Relaxed crystal structures

LiAgScInO4 (P21/m), relaxed in r2SCAN:
{"group": "P2_1/m", "cell": {"a": 5.524, "b": 3.183, "c": 11.245, "beta": 89.49}, "sites": [["Ag", "2e", 0.2489, 0.25, 0.0005], ["Li", "2e", 0.2379, 0.25, 0.4974], ["In", "2e", 0.5815, 0.25, 0.2825], ["Sc", "2e", 0.0826, 0.75, 0.2798], ["O", "2e", 0.2422, 0.25, 0.1856], ["O", "2e", 0.7547, 0.75, 0.1849], ["O", "2e", 0.9259, 0.25, 0.3822], ["O", "2e", 0.4054, 0.75, 0.3846]]}

NaAgScInO4 (P21/m), relaxed in r2SCAN:
{"group": "P2_1/m", "cell": {"a": 5.579, "b": 3.217, "c": 11.712, "beta": 89.74}, "sites": [["Ag", "2e", 0.2471, 0.25, 0.001], ["Na", "2e", 0.2488, 0.25, 0.5011], ["In", "2e", 0.5831, 0.25, 0.2688], ["Sc", "2e", 0.0837, 0.75, 0.2682], ["O", "2e", 0.2424, 0.25, 0.1786], ["O", "2e", 0.7559, 0.75, 0.1769], ["O", "2e", 0.926, 0.25, 0.3644], ["O", "2e", 0.4102, 0.75, 0.367]]}

LiAgInAlO4 (P21/m), relaxed in r2SCAN:
{"group": "P2_1/m", "cell": {"a": 5.373, "b": 3.006, "c": 11.07, "beta": 89.08}, "sites": [["Ag", "2e", 0.2392, 0.25, 0.002], ["Li", "2e", 0.2077, 0.25, 0.4895], ["In", "2e", 0.566, 0.25, 0.2835], ["Al", "2e", 0.0673, 0.75, 0.2793], ["O", "2e", 0.2126, 0.25, 0.1911], ["O", "2e", 0.7702, 0.75, 0.1879], ["O", "2e", 0.9212, 0.25, 0.3773], ["O", "2e", 0.3566, 0.75, 0.3805]]}

AgMg2InO4 (P-3m1), relaxed in r2SCAN:
{"group": "P-3m1", "cell": {"a": 3.271, "c": 11.426}, "sites": [["Ag", "1a", 0, 0, 0], ["In", "1b", 0, 0, 0.5], ["O", "2c", 0, 0, 0.1831], ["Mg", "2d", "1/3", "2/3", 0.2319], ["O", "2d", "1/3", "2/3", 0.4035]]}

Li3Ag2Sc3In2O10 (P-3m1), relaxed in r2SCAN:
{"group": "P-3m1", "cell": {"a": 3.169, "c": 27.285}, "sites": [["Sc", "1a", 0, 0, 0], ["O", "2d", "1/3", "2/3", 0.0381], ["Ag", "2d", "1/3", "2/3", 0.1142], ["O", "2d", "1/3", "2/3", 0.1904], ["Sc", "2c", 0, 0, 0.2282], ["O", "2d", "2/3", "1/3", 0.2687], ["Li", "2d", "1/3", "2/3", 0.317], ["O", "2c", 0, 0, 0.3646], ["In", "2d", "2/3", "1/3", 0.4085], ["O", "2d", "1/3", "2/3", 0.4524], ["Li", "1b", 0, 0, 0.5]]}

Li5Ag5Sc6In4O20 (C2/m), relaxed in r2SCAN:
{"group": "C2/m", "cell": {"a": 5.498, "b": 15.891, "c": 11.23, "beta": 89.92}, "sites": [["Ag", "2a", 0, 0, 0], ["Ag", "4g", 0, 0.2013, 0], ["Ag", "4g", 0, 0.4001, 0], ["Li", "2c", 0, 0, 0.5], ["Li", "4h", 0, 0.2053, 0.5], ["Li", "4h", 0, 0.4002, 0.5], ["Sc", "4i", 0.3353, 0, 0.2819], ["Sc", "8j", 0.3339, 0.1996, 0.2808], ["In", "8j", 0.3344, 0.399, 0.281], ["O", "4i", 0.0065, 0, 0.1848], ["O", "8j", 0.0053, 0.2029, 0.1856], ["O", "8j", 0.9926, 0.4002, 0.1856], ["O", "4i", 0.6634, 0, 0.3848], ["O", "8j", 0.6621, 0.2035, 0.3824], ["O", "8j", 0.6776, 0.4002, 0.3827]]}

AgScInO3(OH) (P21/m), relaxed in r2SCAN:
{"group": "P2_1/m", "cell": {"a": 5.654, "b": 3.251, "c": 11.074, "beta": 79.63}, "sites": [["Ag", "2e", 0.2506, 0.25, 0.0036], ["H", "2e", 0.2526, 0.75, 0.4816], ["In", "2e", 0.4839, 0.25, 0.2868], ["Sc", "2e", 0.9717, 0.75, 0.2872], ["O", "2e", 0.1778, 0.25, 0.1943], ["O", "2e", 0.6845, 0.75, 0.1875], ["O", "2e", 0.788, 0.25, 0.3795], ["O", "2e", 0.2729, 0.75, 0.3874]]}

Li5Ag4CuSc6In4O20 (C2/m), relaxed in r2SCAN:
{"group": "C2/m", "cell": {"a": 5.497, "b": 15.889, "c": 11.131, "beta": 89.9}, "sites": [["Cu", "2a", 0, 0, 0], ["Ag", "4g", 0, 0.2009, 0], ["Ag", "4g", 0, 0.4008, 0], ["Li", "2c", 0, 0, 0.5], ["Li", "4h", 0, 0.2033, 0.5], ["Li", "4h", 0, 0.4021, 0.5], ["Sc", "4i", 0.3323, 0, 0.2765], ["Sc", "8j", 0.3353, 0.2, 0.2828], ["In", "8j", 0.3358, 0.3997, 0.2765], ["O", "4i", 0.0067, 0, 0.1682], ["O", "8j", 0.0072, 0.2036, 0.1864], ["O", "8j", 0.9922, 0.3993, 0.1856], ["O", "4i", 0.6638, 0, 0.3808], ["O", "8j", 0.6639, 0.2026, 0.3837], ["O", "8j", 0.6741, 0.4021, 0.3808]]}

Li5Ag4AuSc6In4O20 (C2/m), relaxed in r2SCAN:
{"group": "C2/m", "cell": {"a": 5.498, "b": 15.902, "c": 11.223, "beta": 89.9}, "sites": [["Au", "2a", 0, 0, 0], ["Ag", "4g", 0, 0.2007, 0], ["Ag", "4g", 0, 0.4006, 0], ["Li", "2c", 0, 0, 0.5], ["Li", "4h", 0, 0.2067, 0.5], ["Li", "4h", 0, 0.3987, 0.5], ["Sc", "4i", 0.3387, 0, 0.2815], ["Sc", "8j", 0.3345, 0.1995, 0.2807], ["In", "8j", 0.3353, 0.3985, 0.2808], ["O", "4i", 0.0077, 0, 0.1806], ["O", "8j", 0.006, 0.2032, 0.1864], ["O", "8j", 0.9942, 0.4, 0.1868], ["O", "4i", 0.6664, 0, 0.3838], ["O", "8j", 0.6622, 0.2035, 0.3834], ["O", "8j", 0.677, 0.4011, 0.3818]]}
